Relaxed crystal structures

TaON (P213), relaxed in r2SCAN:
{"group": "P2_13", "cell": {"a": 5.087}, "sites": [["Ta", "4a", 0.046, 0.046, 0.046], ["O", "4a", 0.2821, 0.2821, 0.2821], ["N", "4a", 0.7057, 0.7057, 0.7057]]}

PaON (P4/nmm), relaxed in r2SCAN:
{"group": "P4/nmm", "origin": 2, "cell": {"a": 3.82, "c": 5.423}, "sites": [["Pa", "2c", 0.25, 0.25, 0.2639], ["O", "2a", 0.75, 0.25, 0], ["N", "2b", 0.75, 0.25, 0.5]]}

PaON (Pnma), relaxed in r2SCAN:
{"group": "Pnma", "cell": {"a": 5.984, "b": 3.7, "c": 6.836}, "sites": [["Pa", "4c", 0.2433, 0.25, 0.0904], ["N", "4c", 0.3633, 0.25, 0.4207], ["O", "4c", 0.0178, 0.75, 0.3476]]}
